Relaxed structures from a DFT study of the etch step (*Ge)3GeF + HF(g) → (*Ge)2GeF2 + *GeH (HF breaking the Ge-Ge back bond) on Ge(111), with one F on each top Ge atom

They can include metastable forms, forms that only their symmetry keeps from distorting, and reference structures, such as a clean host or a free molecule. Many lattices were held, and may come from another functional. Learned potentials proposed many of the starting structures, and made any amorphous part.

A slab (9 F, 54 Ge and 9 H atoms), relaxed in r2SCAN+rVV10 with the first 27 atoms held:
72
Lattice="11.9997 0 0 -5.9999 10.3921 0 0 0 22.5" pbc="T T F"
H 0 0 6
H 4 0 6
H 8 0 6
H -2 3.464 6
H 2 3.464 6
H 6 3.464 6
H -4 6.928 6
H 0 6.928 6
H 4 6.928 6
Ge 0 0 7.541
Ge 4 0 7.541
Ge 8 0 7.541
Ge -2 3.464 7.541
Ge 2 3.464 7.541
Ge 6 3.464 7.541
Ge -4 6.928 7.541
Ge 0 6.928 7.541
Ge 4 6.928 7.541
Ge 0 2.309 8.358
Ge 4 2.309 8.358
Ge 8 2.309 8.358
Ge -2 5.773 8.358
Ge 2 5.773 8.358
Ge 6 5.773 8.358
Ge -4 9.237 8.358
Ge 0 9.237 8.358
Ge 4 9.237 8.358
Ge 0.01 2.303 10.801
Ge 4.01 2.302 10.8
Ge 8.009 2.303 10.8
Ge -1.99 5.767 10.801
Ge 2.01 5.767 10.8
Ge 6.011 5.768 10.8
Ge -3.989 9.23 10.801
Ge 0.008 9.231 10.801
Ge 4.009 9.23 10.801
Ge 2.011 1.148 11.627
Ge 6.011 1.147 11.628
Ge 10.011 1.147 11.625
Ge 0.011 4.612 11.628
Ge 4.012 4.612 11.624
Ge 8.012 4.611 11.628
Ge -1.989 8.075 11.631
Ge 2.01 8.076 11.628
Ge 6.011 8.076 11.627
Ge 2.017 1.143 14.082
Ge 6.013 1.145 14.083
Ge 10.016 1.144 14.079
Ge 0.016 4.608 14.083
Ge 4.014 4.611 14.08
Ge 8.015 4.607 14.082
Ge -1.982 8.069 14.086
Ge 2.015 8.073 14.084
Ge 6.017 8.071 14.081
Ge -1.983 3.452 14.828
Ge 2.017 3.452 14.829
Ge 6.014 3.455 14.828
Ge -3.982 6.915 14.828
Ge 0.019 6.915 14.835
Ge 4.018 6.919 14.829
Ge -5.983 10.381 14.823
Ge -1.983 10.379 14.83
Ge 2.016 10.383 14.827
F -1.982 3.455 16.568
F 2.023 3.456 16.569
F 6.017 3.458 16.568
F -3.983 6.915 16.569
F 0.023 6.917 16.575
F 4.021 6.919 16.569
F -5.982 10.381 16.563
F -1.98 10.382 16.57
F 2.018 10.386 16.567

A slab (10 F, 54 Ge and 10 H atoms), relaxed in r2SCAN+rVV10 with the first 27 atoms held:
74
Lattice="11.9997 0 0 -5.9999 10.3921 0 0 0 25" pbc="T T F"
H 0 0 6
H 4 0 6
H 8 0 6
H -2 3.464 6
H 2 3.464 6
H 6 3.464 6
H -4 6.928 6
H 0 6.928 6
H 4 6.928 6
Ge 0 0 7.541
Ge 4 0 7.541
Ge 8 0 7.541
Ge -2 3.464 7.541
Ge 2 3.464 7.541
Ge 6 3.464 7.541
Ge -4 6.928 7.541
Ge 0 6.928 7.541
Ge 4 6.928 7.541
Ge 0 2.309 8.358
Ge 4 2.309 8.358
Ge 8 2.309 8.358
Ge -2 5.773 8.358
Ge 2 5.773 8.358
Ge 6 5.773 8.358
Ge -4 9.237 8.358
Ge 0 9.237 8.358
Ge 4 9.237 8.358
Ge 0.007 2.307 10.791
Ge 4 2.306 10.789
Ge 8.002 2.314 10.792
Ge -1.999 5.77 10.796
Ge 2 5.783 10.805
Ge 6.001 5.771 10.794
Ge -3.997 9.237 10.789
Ge 0.021 9.222 10.805
Ge 3.984 9.225 10.804
Ge 6.004 1.149 11.594
Ge 2.004 1.15 11.618
Ge 10.005 1.152 11.595
Ge 0.004 4.614 11.613
Ge 4 4.613 11.605
Ge 8.001 4.62 11.627
Ge -1.995 8.082 11.605
Ge 6.001 8.084 11.6
Ge 2.007 8.071 11.713
Ge 5.991 1.17 14.036
Ge 10.019 1.175 14.039
Ge 3.996 4.615 14.047
Ge -2 8.081 14.05
Ge 6.001 8.084 14.041
Ge 2.008 1.15 14.073
Ge 0.007 4.62 14.062
Ge 7.998 4.629 14.085
Ge 2.01 8.074 14.221
Ge 8.007 0.051 14.777
Ge -1.993 3.473 14.816
Ge 2.005 3.461 14.81
Ge 5.993 3.469 14.808
Ge -4.002 6.945 14.812
Ge -1.985 10.385 14.801
Ge 6 10.386 14.796
Ge -0.034 6.912 14.851
Ge 4.054 6.898 14.851
F 8.009 0.249 16.545
F 5.988 3.42 16.547
F -1.944 10.386 16.543
F 5.966 10.372 16.538
F 10.016 3.426 16.556
F 2.019 3.452 16.551
F 4.352 6.715 16.553
F -0.274 6.783 16.568
F -4 6.967 16.551
F 2.083 8.179 17.091
H 2.069 9.105 17.243

A slab (10 F, 54 Ge and 10 H atoms), relaxed in r2SCAN+rVV10 with the first 27 atoms held:
74
Lattice="11.9997 0 0 -5.9999 10.3921 0 0 0 25" pbc="T T F"
H 0 0 6
H 4 0 6
H 8 0 6
H -2 3.464 6
H 2 3.464 6
H 6 3.464 6
H -4 6.928 6
H 0 6.928 6
H 4 6.928 6
Ge 0 0 7.541
Ge 4 0 7.541
Ge 8 0 7.541
Ge -2 3.464 7.541
Ge 2 3.464 7.541
Ge 6 3.464 7.541
Ge -4 6.928 7.541
Ge 0 6.928 7.541
Ge 4 6.928 7.541
Ge 0 2.309 8.358
Ge 4 2.309 8.358
Ge 8 2.309 8.358
Ge -2 5.773 8.358
Ge 2 5.773 8.358
Ge 6 5.773 8.358
Ge -4 9.237 8.358
Ge 0 9.237 8.358
Ge 4 9.237 8.358
Ge 0.001 2.31 10.796
Ge 3.997 2.314 10.797
Ge 8.007 2.315 10.797
Ge -2 5.771 10.795
Ge 1.998 5.771 10.795
Ge 6 5.774 10.806
Ge -4.006 9.233 10.799
Ge 0.007 9.241 10.776
Ge 4.014 9.23 10.8
Ge 10.005 1.15 11.616
Ge 2.001 1.152 11.616
Ge 6.004 1.153 11.591
Ge 0 4.616 11.624
Ge 3.999 4.622 11.636
Ge 8.003 4.622 11.64
Ge -1.988 8.088 11.583
Ge 2.002 8.086 11.59
Ge 6.007 8.072 11.668
Ge 6.008 1.113 14.031
Ge -1.994 8.075 14.015
Ge 2.005 8.072 14.023
Ge 2.006 1.145 14.068
Ge 10.011 1.143 14.067
Ge 0.005 4.619 14.08
Ge 4 4.617 14.096
Ge 8.009 4.618 14.102
Ge 6.005 8.06 14.144
Ge -1.989 3.449 14.82
Ge 6.005 3.414 14.759
Ge 2.003 3.451 14.821
Ge 0.006 6.939 14.788
Ge -5.989 10.386 14.828
Ge -1.992 10.371 14.793
Ge 2.012 10.369 14.792
Ge -3.956 6.932 14.851
Ge 3.97 6.928 14.851
F 6.002 3.289 16.54
F 0.011 6.962 16.528
F -1.966 10.389 16.533
F 1.994 10.382 16.532
F 0.016 0.044 16.569
F 2.018 3.449 16.563
F 10.005 3.442 16.563
F 6.021 5.775 16.607
F -3.632 7.068 16.555
F 3.666 7.056 16.558
H 6.011 4.9 16.963

A slab (10 F, 54 Ge and 10 H atoms), relaxed in r2SCAN+rVV10 with the first 27 atoms held:
74
Lattice="11.9997 0 0 -5.9999 10.3921 0 0 0 25" pbc="T T F"
H 0 0 6
H 4 0 6
H 8 0 6
H -2 3.464 6
H 2 3.464 6
H 6 3.464 6
H -4 6.928 6
H 0 6.928 6
H 4 6.928 6
Ge 0 0 7.541
Ge 4 0 7.541
Ge 8 0 7.541
Ge -2 3.464 7.541
Ge 2 3.464 7.541
Ge 6 3.464 7.541
Ge -4 6.928 7.541
Ge 0 6.928 7.541
Ge 4 6.928 7.541
Ge 0 2.309 8.358
Ge 4 2.309 8.358
Ge 8 2.309 8.358
Ge -2 5.773 8.358
Ge 2 5.773 8.358
Ge 6 5.773 8.358
Ge -4 9.237 8.358
Ge 0 9.237 8.358
Ge 4 9.237 8.358
Ge 0.001 2.31 10.793
Ge 4.001 2.309 10.788
Ge 7.997 2.306 10.788
Ge -1.997 5.769 10.792
Ge 1.997 5.774 10.792
Ge 6 5.793 10.803
Ge -4.014 9.229 10.804
Ge 0.002 9.24 10.789
Ge 4.016 9.23 10.803
Ge 2.006 1.153 11.6
Ge 5.999 1.154 11.616
Ge 10.001 1.152 11.605
Ge 0.004 4.617 11.623
Ge 4.003 4.618 11.597
Ge 7.999 4.616 11.596
Ge -1.997 8.082 11.598
Ge 2.004 8.085 11.603
Ge 6 8.083 11.712
Ge 2.014 1.152 14.043
Ge 4.01 4.614 14.037
Ge 8.019 4.59 14.04
Ge -1.968 8.081 14.044
Ge 2.014 8.08 14.045
Ge 10.011 1.144 14.052
Ge 6.013 1.15 14.072
Ge 0.02 4.609 14.08
Ge 6.006 8.077 14.22
Ge 0.018 0.04 14.846
Ge -1.981 3.448 14.807
Ge 2.03 3.452 14.808
Ge 6.008 3.466 14.795
Ge -3.942 6.891 14.783
Ge 0.025 6.923 14.806
Ge 3.971 6.895 14.848
Ge -1.991 10.386 14.798
Ge 2.016 10.382 14.804
F 2.058 3.445 16.547
F 6.017 3.505 16.537
F 9.984 3.464 16.547
F -0.004 6.952 16.546
F -2.011 10.361 16.539
F 2.019 10.383 16.544
F 0.022 0.349 16.556
F 3.707 6.741 16.558
F -3.771 6.783 16.55
F 6.091 8.032 17.092
H 6.886 7.561 17.259

A slab (10 F, 54 Ge and 10 H atoms), relaxed in r2SCAN+rVV10 with the first 27 atoms held:
74
Lattice="11.9997 0 0 -5.9999 10.3921 0 0 0 25" pbc="T T F"
H 0 0 6
H 4 0 6
H 8 0 6
H -2 3.464 6
H 2 3.464 6
H 6 3.464 6
H -4 6.928 6
H 0 6.928 6
H 4 6.928 6
Ge 0 0 7.541
Ge 4 0 7.541
Ge 8 0 7.541
Ge -2 3.464 7.541
Ge 2 3.464 7.541
Ge 6 3.464 7.541
Ge -4 6.928 7.541
Ge 0 6.928 7.541
Ge 4 6.928 7.541
Ge 0 2.309 8.358
Ge 4 2.309 8.358
Ge 8 2.309 8.358
Ge -2 5.773 8.358
Ge 2 5.773 8.358
Ge 6 5.773 8.358
Ge -4 9.237 8.358
Ge 0 9.237 8.358
Ge 4 9.237 8.358
Ge -0.001 2.31 10.795
Ge 3.995 2.315 10.797
Ge 8.005 2.315 10.796
Ge -1.999 5.77 10.795
Ge 2.002 5.772 10.796
Ge 6.001 5.775 10.807
Ge -4.007 9.233 10.8
Ge 0.001 9.237 10.775
Ge 4.01 9.232 10.8
Ge 6.002 1.15 11.584
Ge 1.998 1.152 11.617
Ge 10.002 1.151 11.616
Ge 0.003 4.617 11.624
Ge 4.002 4.622 11.643
Ge 8.003 4.622 11.64
Ge -1.992 8.085 11.588
Ge 1.998 8.086 11.588
Ge 6.003 8.075 11.666
Ge 6.009 1.113 14.02
Ge -1.991 8.075 14.022
Ge 2.002 8.071 14.021
Ge 2.006 1.147 14.069
Ge 10.007 1.144 14.068
Ge 0.004 4.616 14.079
Ge 4.005 4.62 14.103
Ge 8.006 4.62 14.102
Ge 6.005 8.067 14.139
Ge 6.006 3.409 14.758
Ge -1.993 3.45 14.819
Ge 2.006 3.454 14.819
Ge -3.958 6.937 14.847
Ge 0.007 6.934 14.793
Ge 3.972 6.935 14.847
Ge -5.991 10.39 14.828
Ge -1.99 10.374 14.788
Ge 2.01 10.368 14.789
F 4.039 0 16.528
F 6.008 3.24 16.534
F 0.015 6.949 16.533
F 1.988 10.383 16.528
F 0.016 0.036 16.569
F 9.998 3.448 16.562
F 2.029 3.454 16.562
F 6.004 5.726 16.619
F -3.667 7.065 16.557
F 3.682 7.074 16.556
H 6.002 4.862 16.995

A slab (10 F, 54 Ge and 10 H atoms), relaxed in r2SCAN+rVV10 with the first 27 atoms held:
74
Lattice="11.9997 0 0 -5.9999 10.3921 0 0 0 25" pbc="T T F"
H 0 0 6
H 4 0 6
H 8 0 6
H -2 3.464 6
H 2 3.464 6
H 6 3.464 6
H -4 6.928 6
H 0 6.928 6
H 4 6.928 6
Ge 0 0 7.541
Ge 4 0 7.541
Ge 8 0 7.541
Ge -2 3.464 7.541
Ge 2 3.464 7.541
Ge 6 3.464 7.541
Ge -4 6.928 7.541
Ge 0 6.928 7.541
Ge 4 6.928 7.541
Ge 0 2.309 8.358
Ge 4 2.309 8.358
Ge 8 2.309 8.358
Ge -2 5.773 8.358
Ge 2 5.773 8.358
Ge 6 5.773 8.358
Ge -4 9.237 8.358
Ge 0 9.237 8.358
Ge 4 9.237 8.358
Ge 3.999 2.23 10.747
Ge -0.006 2.311 10.798
Ge 8.01 2.312 10.798
Ge -2 5.776 10.796
Ge 2.011 5.764 10.797
Ge 5.986 5.76 10.797
Ge -4.026 9.207 10.811
Ge 0.03 9.213 10.81
Ge 4.003 9.247 10.815
Ge 3.999 4.519 11.503
Ge 1.991 1.139 11.595
Ge 6.013 1.144 11.596
Ge 0.004 4.625 11.615
Ge 8 4.625 11.617
Ge -1.996 8.088 11.618
Ge 10.003 1.161 11.66
Ge 2.039 8.066 11.679
Ge 5.968 8.061 11.684
Ge 4.004 4.578 13.907
H 4.005 6.115 13.938
Ge 2.026 1.262 14.031
Ge 5.982 1.259 14.033
Ge 10.005 1.186 14.127
Ge -0.012 4.682 14.067
Ge 8.02 4.677 14.07
Ge -1.995 8.158 14.07
Ge 1.965 8.171 14.151
Ge 6.048 8.17 14.156
Ge 0.074 0.114 14.846
Ge 4.003 0.087 14.797
Ge 7.938 0.112 14.844
Ge -1.992 3.508 14.833
Ge 2.007 3.565 14.795
Ge 6.001 3.561 14.796
Ge -3.964 6.976 14.848
Ge -0.021 6.981 14.848
Ge 4.005 7.628 15.375
F 4.005 6.221 16.396
F 4.004 0.069 16.536
F 2.06 3.543 16.529
F 5.944 3.543 16.531
F 0.245 0.232 16.571
F 7.768 0.216 16.57
F -1.981 3.536 16.572
F -3.94 6.932 16.586
F -0.039 6.939 16.586
F 4.007 8.902 16.57

A slab (10 F, 54 Ge and 10 H atoms), relaxed in r2SCAN+rVV10 with the first 27 atoms held:
74
Lattice="11.9997 0 0 -5.9999 10.3921 0 0 0 25" pbc="T T F"
H 0 0 6
H 4 0 6
H 8 0 6
H -2 3.464 6
H 2 3.464 6
H 6 3.464 6
H -4 6.928 6
H 0 6.928 6
H 4 6.928 6
Ge 0 0 7.541
Ge 4 0 7.541
Ge 8 0 7.541
Ge -2 3.464 7.541
Ge 2 3.464 7.541
Ge 6 3.464 7.541
Ge -4 6.928 7.541
Ge 0 6.928 7.541
Ge 4 6.928 7.541
Ge 0 2.309 8.358
Ge 4 2.309 8.358
Ge 8 2.309 8.358
Ge -2 5.773 8.358
Ge 2 5.773 8.358
Ge 6 5.773 8.358
Ge -4 9.237 8.358
Ge 0 9.237 8.358
Ge 4 9.237 8.358
Ge -0.052 9.271 10.749
Ge 0.012 2.304 10.797
Ge 4 2.338 10.81
Ge 8.013 2.313 10.799
Ge -1.996 5.761 10.799
Ge 2.002 5.783 10.797
Ge 6.015 5.768 10.814
Ge -4.017 9.228 10.811
Ge 3.997 9.232 10.797
Ge 1.933 8.124 11.503
Ge 2.015 1.15 11.625
Ge 10.015 1.147 11.619
Ge 6.007 1.163 11.599
Ge 0.015 4.612 11.62
Ge -1.999 8.074 11.599
Ge 4.011 4.649 11.672
Ge 8.013 4.612 11.661
Ge 5.985 8.064 11.672
Ge 1.964 8.097 13.907
Ge 6.086 1.079 14.035
H 3.291 7.323 13.966
Ge -1.896 8.047 14.036
Ge 2.072 1.118 14.078
Ge 10.064 1.13 14.074
Ge 4.064 4.532 14.141
Ge 0.049 4.572 14.074
Ge 8.033 4.599 14.129
Ge 6.105 8.073 14.141
Ge 6.072 3.344 14.844
Ge -1.955 3.434 14.835
Ge -3.865 6.926 14.841
Ge 0.089 6.879 14.798
Ge -1.917 10.345 14.805
Ge 2.088 10.329 14.794
Ge -5.933 10.385 14.849
Ge 2.039 3.417 14.851
Ge 4.619 6.571 15.353
F 3.424 7.263 16.406
F 5.751 5.918 16.516
F 0.121 6.946 16.532
F 2.044 10.278 16.528
F -1.926 10.352 16.543
F 0.053 0.022 16.588
F 6.08 3.128 16.569
F -1.933 3.424 16.574
F 2 3.427 16.59
F -3.676 7.032 16.566
